Relaxed structures from a DFT study of the reaction O-SiMe2(NMe2)* + OH → O-SiMe(NMe2)(OH)* + Me (ligand's substitution by a radical; following O-H* + SiMe2(NMe2)2 → O-SiMe2(NMe2)* + HNMe2; the grafted Si is bonded to one O of the surface) on α-cristobalite SiO2(101) with 4.9 single silanols per nm²

They can include metastable forms and reference structures, such as a clean host or a free molecule. Learned potentials proposed many of the starting structures, and made any amorphous part.

A slab (C4H28NO65Si33, net moment 1 μB), relaxed in r2SCAN+rVV10 with the first 40 atoms held:
131
Lattice="12.8567 0 0 -2.0524 12.6918 0 0 0 25" pbc="T T F"
H 7.08 2.814 6
H 3.353 5.987 6
H -0.375 9.16 6
H 8.755 12.333 6
H 1.73 0.184 6.474
H 10.859 3.357 6.474
H 7.132 6.53 6.474
H 3.405 9.703 6.474
O 5.86 1.102 7.332
O 2.133 4.275 7.332
O 11.262 7.448 7.332
O 7.535 10.621 7.332
Si 6.589 2.542 7.355
Si 2.862 5.715 7.355
Si -0.866 8.888 7.355
Si 8.264 12.061 7.355
Si 2.254 0.295 7.843
O 9.267 0.518 7.774
Si 11.383 3.467 7.843
O 5.539 3.691 7.774
Si 7.656 6.64 7.843
O 1.812 6.864 7.774
Si 3.929 9.813 7.843
O 10.941 10.037 7.774
O 0 2.816 7.898
O 9.129 5.989 7.898
O 5.402 9.162 7.898
O 1.675 12.335 7.898
Si 5.232 0.017 8.345
O 2.383 1.84 8.29
Si 1.505 3.19 8.345
O 11.512 5.013 8.29
Si 10.634 6.363 8.345
O 7.785 8.186 8.29
Si 6.907 9.536 8.345
O 4.058 11.358 8.29
O 7.806 2.577 8.414
O 4.078 5.75 8.414
O 0.351 8.923 8.414
O 9.481 12.096 8.414
Si 9.109 1.724 8.845
Si 1.641 8.063 8.846
O 10.409 2.68 8.861
Si 5.377 4.89 8.853
O 6.677 5.851 8.863
O 2.954 9.01 8.868
Si 10.784 11.237 8.854
O -0.773 12.195 8.864
O 5.274 0.635 9.834
O 1.563 3.847 9.815
O 10.648 7.032 9.816
O 6.88 10.125 9.851
O 8.958 1.151 10.345
O 5.21 4.283 10.341
O 1.346 7.483 10.32
O 10.62 10.667 10.36
O 0.182 2.121 11.201
O 9.218 5.379 11.231
Si 4.664 0.372 11.3
Si 0.921 3.558 11.258
Si 10.029 6.777 11.279
O 1.896 11.616 11.322
Si 6.316 9.958 11.355
O 5.544 8.554 11.527
O 3.599 1.544 11.633
O -0.137 4.72 11.616
O 9.027 7.972 11.701
O 5.33 11.191 11.704
Si 9.496 1.408 11.85
O 3.429 6.931 11.773
Si 1.963 7.599 11.809
Si 5.712 4.488 11.869
Si -1.681 10.858 11.874
O 10.954 0.761 12.09
O 7.196 3.887 12.094
O -0.211 10.231 12.064
O 9.63 2.977 12.199
O 5.811 6.049 12.245
Si 12.504 1.106 12.35
O 2.137 9.141 12.259
O -1.57 12.421 12.268
O 5.84 0.479 12.409
O 2.086 3.578 12.382
Si 8.729 4.311 12.351
O 11.224 6.76 12.369
Si 4.865 7.356 12.392
O 7.568 10.064 12.378
Si 1.34 10.538 12.407
Si 3.395 2.701 12.747
Si -0.34 5.865 12.744
O 8.448 0.687 12.835
O 4.684 3.672 12.823
O 0.97 6.811 12.823
Si 8.838 9.155 12.788
Si 5.139 12.37 12.798
O 10.151 10.09 12.863
O -0.144 1.81 13.809
O 8.931 4.975 13.826
O 4.608 7.725 13.927
O 1.538 11.148 13.894
H 0.761 1.779 14.15
O 3.048 2.006 14.184
H 9.839 4.963 14.16
O -0.712 5.164 14.168
H 3.436 1.139 14.347
H -0.376 4.271 14.308
O 8.48 8.559 14.266
O 4.986 11.782 14.275
H 8.623 7.618 14.413
H 5.152 8.354 14.443
H 6.244 2.372 14.46
H 2.263 10.808 14.469
H 6.783 9.462 15.186
H 7.847 2 15.341
C 6.866 2.45 15.339
O 5.84 9.5 15.405
Si 5.052 10.926 15.645
N 3.406 10.533 16.026
H 3.535 8.43 16.052
H 6.556 3.078 16.16
H 2.97 12.589 16.255
H 1.958 9.09 16.484
C 3.037 9.233 16.589
H 1.615 11.499 16.574
H 6.946 12.135 16.628
C 2.694 11.628 16.697
C 5.921 11.917 16.938
H 7.475 0.18 17.112
H 3.284 9.159 17.657
H 2.914 11.669 17.772
H 5.966 11.374 17.884

A slab (C3H25NO65Si33), relaxed in r2SCAN+rVV10 with the first 40 atoms held:
127
Lattice="12.8567 0 0 -2.0524 12.6918 0 0 0 25" pbc="T T F"
H 7.08 2.814 6
H 3.353 5.987 6
H -0.375 9.16 6
H 8.755 12.333 6
H 1.73 0.184 6.474
H 10.859 3.357 6.474
H 7.132 6.53 6.474
H 3.405 9.703 6.474
O 5.86 1.102 7.332
O 2.133 4.275 7.332
O 11.262 7.448 7.332
O 7.535 10.621 7.332
Si 6.589 2.542 7.355
Si 2.862 5.715 7.355
Si -0.866 8.888 7.355
Si 8.264 12.061 7.355
Si 2.254 0.295 7.843
O 9.267 0.518 7.774
Si 11.383 3.467 7.843
O 5.539 3.691 7.774
Si 7.656 6.64 7.843
O 1.812 6.864 7.774
Si 3.929 9.813 7.843
O 10.941 10.037 7.774
O 0 2.816 7.898
O 9.129 5.989 7.898
O 5.402 9.162 7.898
O 1.675 12.335 7.898
Si 5.232 0.017 8.345
O 2.383 1.84 8.29
Si 1.505 3.19 8.345
O 11.512 5.013 8.29
Si 10.634 6.363 8.345
O 7.785 8.186 8.29
Si 6.907 9.536 8.345
O 4.058 11.358 8.29
O 7.806 2.577 8.414
O 4.078 5.75 8.414
O 0.351 8.923 8.414
O 9.481 12.096 8.414
Si 9.109 1.722 8.848
O 10.409 2.678 8.863
Si 5.377 4.892 8.856
O 6.68 5.848 8.863
Si 1.646 8.065 8.85
O 2.954 9.015 8.866
Si 10.778 11.238 8.851
O -0.773 12.19 8.865
O 5.264 0.634 9.833
O 1.543 3.833 9.822
O 10.691 7.011 9.815
O 6.898 10.14 9.85
O 1.405 7.497 10.342
O 10.553 10.67 10.345
O 8.941 1.157 10.351
O 5.19 4.329 10.361
O 0.144 2.118 11.221
O 9.196 5.347 11.185
Si 10.003 6.751 11.24
Si 4.62 0.373 11.284
Si 0.891 3.554 11.265
Si 6.293 9.919 11.332
O 1.797 11.641 11.279
O 5.484 8.516 11.366
O 3.584 1.571 11.609
O -0.158 4.731 11.611
O 8.992 7.963 11.557
O 5.307 11.142 11.716
Si 9.443 1.395 11.872
Si 5.668 4.516 11.9
Si 1.912 7.648 11.869
Si 11.082 10.839 11.865
O 3.381 7 12.011
O -0.302 10.203 12.005
O 10.906 0.766 12.122
O 7.152 3.92 12.119
O 9.562 2.964 12.239
Si 8.695 4.321 12.341
O 5.761 6.073 12.321
O 2.053 9.198 12.318
O -1.641 12.397 12.279
O 5.787 0.426 12.4
Si 12.461 1.099 12.368
O 2.053 3.58 12.39
O 11.15 6.733 12.379
Si 4.886 7.429 12.409
O 7.477 9.907 12.435
Si 1.221 10.588 12.376
Si 3.364 2.7 12.749
Si -0.395 5.863 12.747
O 8.389 0.65 12.835
O 4.639 3.691 12.839
O 0.882 6.852 12.833
Si 8.805 9.036 12.758
O 10.059 10.056 12.84
Si 5.085 12.324 12.804
O -0.17 1.8 13.825
O 8.91 5.042 13.792
O 1.364 11.267 13.842
O 4.841 8.025 13.916
H 9.815 5.015 14.137
H 8.65 7.279 14.128
H 0.736 1.764 14.163
O 3.014 1.969 14.165
O -0.754 5.144 14.164
O 8.612 8.244 14.159
H 3.349 1.072 14.282
H -0.42 4.249 14.298
H 5.538 8.573 14.343
O 4.911 11.751 14.286
H 1.929 10.765 14.468
H 3.473 9.104 14.719
H 7.313 11.231 15.074
O 3.25 9.872 15.276
Si 4.548 10.84 15.577
N 5.93 9.828 15.83
H 8.03 9.8 15.825
C 7.22 10.526 15.9
H 6.612 8.05 16.717
H 3.177 12.514 16.734
H 4.863 8.303 16.82
H 7.335 11.076 16.845
C 5.832 8.801 16.87
C 4.077 11.944 16.976
H 4.872 12.66 17.193
H 5.96 9.219 17.878
H 3.874 11.373 17.883

A slab (C3H25NO65Si33), relaxed in r2SCAN+rVV10 with the first 40 atoms held:
127
Lattice="12.8567 0 0 -2.0524 12.6918 0 0 0 25" pbc="T T F"
H 7.08 2.814 6
H 3.353 5.987 6
H -0.375 9.16 6
H 8.755 12.333 6
H 1.73 0.184 6.474
H 10.859 3.357 6.474
H 7.132 6.53 6.474
H 3.405 9.703 6.474
O 5.86 1.102 7.332
O 2.133 4.275 7.332
O 11.262 7.448 7.332
O 7.535 10.621 7.332
Si 6.589 2.542 7.355
Si 2.862 5.715 7.355
Si -0.866 8.888 7.355
Si 8.264 12.061 7.355
Si 2.254 0.295 7.843
O 9.267 0.518 7.774
Si 11.383 3.467 7.843
O 5.539 3.691 7.774
Si 7.656 6.64 7.843
O 1.812 6.864 7.774
Si 3.929 9.813 7.843
O 10.941 10.037 7.774
O 0 2.816 7.898
O 9.129 5.989 7.898
O 5.402 9.162 7.898
O 1.675 12.335 7.898
Si 5.232 0.017 8.345
O 2.383 1.84 8.29
Si 1.505 3.19 8.345
O 11.512 5.013 8.29
Si 10.634 6.363 8.345
O 7.785 8.186 8.29
Si 6.907 9.536 8.345
O 4.058 11.358 8.29
O 7.806 2.577 8.414
O 4.078 5.75 8.414
O 0.351 8.923 8.414
O 9.481 12.096 8.414
Si 9.109 1.723 8.847
Si 1.643 8.063 8.849
Si 10.782 11.239 8.849
O 10.408 2.679 8.862
Si 5.377 4.892 8.858
O 6.68 5.848 8.863
O 2.954 9.012 8.867
O -0.773 12.194 8.864
O 5.28 0.641 9.833
O 1.541 3.833 9.821
O 10.662 7.016 9.819
O 6.897 10.128 9.849
O 8.949 1.151 10.347
O 1.368 7.488 10.329
O 5.197 4.321 10.36
O 10.592 10.672 10.351
O 0.112 2.137 11.217
O 9.206 5.352 11.219
O 1.83 11.615 11.23
Si 4.63 0.359 11.279
Si 0.885 3.56 11.261
Si 10.01 6.754 11.264
Si 6.298 9.922 11.334
O 5.53 8.508 11.441
O 3.581 1.541 11.618
O -0.151 4.744 11.613
O 8.999 7.958 11.633
O 5.3 11.144 11.68
Si 1.935 7.626 11.838
Si 9.435 1.388 11.872
Si 5.671 4.507 11.902
O 3.398 6.964 11.888
Si -1.735 10.869 11.868
O 10.896 0.756 12.143
O 7.157 3.91 12.123
O -0.267 10.242 12.064
O 9.564 2.955 12.242
O 5.76 6.056 12.332
O 2.09 9.18 12.263
Si 1.282 10.572 12.349
O -1.627 12.429 12.27
O 5.766 0.38 12.431
Si 12.45 1.116 12.369
O 2.05 3.564 12.382
Si 8.696 4.312 12.36
O 11.177 6.754 12.382
Si 4.859 7.403 12.432
O 7.52 9.995 12.399
Si 3.361 2.686 12.744
O 8.364 0.651 12.819
O 4.643 3.663 12.83
Si -0.372 5.876 12.751
O 0.916 6.849 12.832
Si 8.823 9.108 12.752
O 10.102 10.082 12.844
Si 5.085 12.293 12.802
O -0.177 1.811 13.829
O 8.909 5.008 13.821
O 1.466 11.254 13.822
O 4.68 7.921 13.934
H 0.734 1.786 14.156
O 2.993 1.974 14.166
H 9.818 4.998 14.154
O -0.741 5.163 14.168
O 8.561 8.436 14.22
H 2.319 11.105 14.247
H 3.353 1.093 14.314
H -0.386 4.28 14.321
H 8.583 7.473 14.281
O 4.906 11.648 14.268
H 5.283 8.513 14.427
H 9.176 12.036 14.883
H 7.138 9.302 15.021
H 9.765 1.384 15.088
O 6.26 9.579 15.334
Si 5.834 11.152 15.551
H 8.13 1.187 15.719
H 8.66 10.567 15.726
C 8.6 11.655 15.737
N 7.226 12.113 15.689
C 9.164 0.861 15.842
H 9.095 12.003 16.652
H 9.511 1.185 16.832
H 3.788 10.62 16.815
C 4.681 11.225 16.99
H 4.356 12.249 17.182
H 5.167 10.851 17.892

A slab (C3H25NO65Si33), relaxed in r2SCAN+rVV10 with the first 40 atoms held:
127
Lattice="12.8567 0 0 -2.0524 12.6918 0 0 0 25" pbc="T T F"
H 7.08 2.814 6
H 3.353 5.987 6
H -0.375 9.16 6
H 8.755 12.333 6
H 1.73 0.184 6.474
H 10.859 3.357 6.474
H 7.132 6.53 6.474
H 3.405 9.703 6.474
O 5.86 1.102 7.332
O 2.133 4.275 7.332
O 11.262 7.448 7.332
O 7.535 10.621 7.332
Si 6.589 2.542 7.355
Si 2.862 5.715 7.355
Si -0.866 8.888 7.355
Si 8.264 12.061 7.355
Si 2.254 0.295 7.843
O 9.267 0.518 7.774
Si 11.383 3.467 7.843
O 5.539 3.691 7.774
Si 7.656 6.64 7.843
O 1.812 6.864 7.774
Si 3.929 9.813 7.843
O 10.941 10.037 7.774
O 0 2.816 7.898
O 9.129 5.989 7.898
O 5.402 9.162 7.898
O 1.675 12.335 7.898
Si 5.232 0.017 8.345
O 2.383 1.84 8.29
Si 1.505 3.19 8.345
O 11.512 5.013 8.29
Si 10.634 6.363 8.345
O 7.785 8.186 8.29
Si 6.907 9.536 8.345
O 4.058 11.358 8.29
O 7.806 2.577 8.414
O 4.078 5.75 8.414
O 0.351 8.923 8.414
O 9.481 12.096 8.414
Si 9.108 1.722 8.848
Si 1.643 8.063 8.848
Si 10.782 11.239 8.849
O 10.408 2.679 8.862
Si 5.377 4.892 8.858
O 6.679 5.849 8.863
O 2.954 9.012 8.867
O -0.773 12.194 8.864
O 5.276 0.641 9.833
O 1.548 3.839 9.818
O 10.655 7.022 9.818
O 6.907 10.121 9.85
O 8.95 1.15 10.349
O 1.359 7.49 10.328
O 5.2 4.315 10.358
O 10.594 10.671 10.351
O 0.12 2.145 11.211
O 9.202 5.37 11.23
Si 4.636 0.371 11.286
Si 0.892 3.568 11.259
Si 10.013 6.77 11.27
Si 6.301 9.936 11.334
O 1.836 11.628 11.261
O 5.523 8.532 11.464
O 3.589 1.555 11.622
O -0.144 4.751 11.609
O 5.315 11.177 11.642
O 9.009 7.977 11.655
Si 1.938 7.625 11.832
Si 9.45 1.396 11.869
Si 5.678 4.513 11.896
O 3.401 6.961 11.859
Si -1.726 10.878 11.865
O 10.91 0.76 12.133
O 7.162 3.912 12.122
O -0.261 10.241 12.058
O 9.576 2.965 12.225
O 5.77 6.066 12.31
O 2.097 9.178 12.262
O -1.606 12.44 12.254
O 5.788 0.412 12.424
Si 12.464 1.122 12.362
O 2.055 3.572 12.384
Si 8.701 4.317 12.36
O 11.188 6.763 12.38
Si 4.854 7.401 12.427
O 7.519 10.016 12.404
Si 1.287 10.568 12.362
Si 3.369 2.7 12.748
Si -0.365 5.882 12.749
O 8.389 0.657 12.834
O 4.649 3.681 12.833
O 0.927 6.849 12.833
Si 8.825 9.135 12.765
O 10.102 10.114 12.849
Si 5.1 12.309 12.779
O -0.163 1.814 13.822
O 8.917 4.994 13.829
O 1.469 11.23 13.844
O 4.647 7.883 13.936
H 0.746 1.781 14.154
O 3.008 1.989 14.172
H 9.827 4.981 14.159
O -0.737 5.167 14.165
O 8.562 8.483 14.242
O 4.927 11.621 14.221
H 3.379 1.113 14.325
H -0.38 4.285 14.319
H 8.618 7.524 14.322
H 2.249 10.952 14.336
H 5.247 8.463 14.449
H 7.937 12.055 14.885
H 7.112 9.284 15.083
O 6.205 9.513 15.349
Si 5.758 11.086 15.536
C 7.273 12.127 15.751
H 9.062 0.489 15.867
H 5.672 0.099 16.065
H 7.834 11.822 16.637
N 4.601 11.079 16.783
C 3.663 12.17 16.962
H 2.654 11.785 17.158
H 5.989 0.124 17.807
H 5.401 9.406 17.758
C 4.692 10.211 17.942
H 3.717 9.756 18.154
H 5.006 10.758 18.843

A slab (C3H25NO65Si33, net moment 2 μB), relaxed in r2SCAN+rVV10 with the first 40 atoms held:
127
Lattice="12.8567 0 0 -2.0524 12.6918 0 0 0 25" pbc="T T F"
H 7.08 2.814 6
H 3.353 5.987 6
H -0.375 9.16 6
H 8.755 12.333 6
H 1.73 0.184 6.474
H 10.859 3.357 6.474
H 7.132 6.53 6.474
H 3.405 9.703 6.474
O 5.86 1.102 7.332
O 2.133 4.275 7.332
O 11.262 7.448 7.332
O 7.535 10.621 7.332
Si 6.589 2.542 7.355
Si 2.862 5.715 7.355
Si -0.866 8.888 7.355
Si 8.264 12.061 7.355
Si 2.254 0.294 7.843
O 9.266 0.518 7.774
Si 11.383 3.467 7.843
O 5.539 3.691 7.774
Si 7.656 6.64 7.843
O 1.812 6.864 7.774
Si 3.929 9.813 7.843
O 10.942 10.037 7.774
O 0 2.816 7.898
O 9.129 5.989 7.898
O 5.402 9.162 7.898
O 1.675 12.335 7.898
Si 5.232 0.017 8.345
O 2.383 1.84 8.29
Si 1.505 3.19 8.345
O 11.512 5.013 8.29
Si 10.634 6.363 8.345
O 7.785 8.186 8.29
Si 6.907 9.536 8.345
O 4.058 11.358 8.29
O 7.806 2.577 8.414
O 4.078 5.75 8.414
O 0.351 8.923 8.414
O 9.48 12.096 8.414
Si 9.108 1.722 8.847
Si 10.775 11.237 8.849
O 10.409 2.678 8.863
Si 5.377 4.89 8.855
O 6.679 5.847 8.864
Si 1.648 8.066 8.855
O 2.955 9.017 8.865
O -0.775 12.188 8.866
O 5.282 0.639 9.832
O 1.537 3.831 9.825
O 10.671 7.014 9.819
O 6.915 10.148 9.84
O 5.187 4.304 10.349
O 10.523 10.667 10.337
O 8.94 1.157 10.35
O 1.437 7.509 10.357
O 0.118 2.136 11.234
O 9.177 5.361 11.196
Si 9.987 6.763 11.249
Si 4.625 0.388 11.281
Si 0.887 3.562 11.27
O 5.47 8.542 11.347
Si 6.279 9.944 11.309
O 1.78 11.671 11.253
O 3.605 1.603 11.591
O -0.147 4.755 11.618
O 8.978 7.971 11.595
O 5.306 11.188 11.638
Si 9.433 1.406 11.869
Si 5.66 4.515 11.885
Si 1.915 7.706 11.892
Si 11.068 10.842 11.851
O -0.322 10.193 11.965
O 10.89 0.774 12.144
O 7.142 3.917 12.124
O 3.38 7.067 12.102
O 9.557 2.974 12.236
O 5.765 6.083 12.247
Si 8.681 4.327 12.345
O 2.027 9.256 12.323
O -1.657 12.401 12.256
O 5.773 0.41 12.421
Si 12.451 1.103 12.374
O 2.046 3.58 12.397
O 11.138 6.741 12.387
Si 4.914 7.448 12.411
O 7.461 9.955 12.416
Si 1.186 10.644 12.36
Si -0.39 5.891 12.743
O 8.367 0.677 12.841
Si 3.366 2.706 12.751
O 4.627 3.718 12.844
O 0.867 6.903 12.839
Si 8.774 9.077 12.763
O 10.054 10.063 12.847
Si 5.083 12.308 12.786
O -0.17 1.785 13.837
O 8.9 5.033 13.803
O 1.276 11.386 13.791
O 5.02 8.014 13.927
H 9.803 4.996 14.146
H 0.737 1.74 14.172
O 3.025 1.953 14.153
O -0.726 5.191 14.179
H 8.664 7.386 14.222
O 8.492 8.334 14.183
O 4.975 11.611 14.23
H 3.341 1.044 14.25
H -0.372 4.307 14.328
H 5.893 8.247 14.261
H 1.092 10.735 14.543
H 9.192 0.542 15.069
H -1.269 9.373 15.229
H 2.822 8.848 15.254
H 1.728 7.446 15.43
H -0.554 7.735 15.369
N 0.806 9.339 15.412
C 1.91 8.485 15.729
C -0.481 8.781 15.694
O 7.052 12.517 15.703
Si 5.598 11.75 15.753
H 6.777 9.62 15.885
H 5.069 9.407 16.356
C 5.94 10.056 16.442
H 2.065 8.483 16.818
H -0.648 8.782 16.782
H 6.231 10.116 17.492
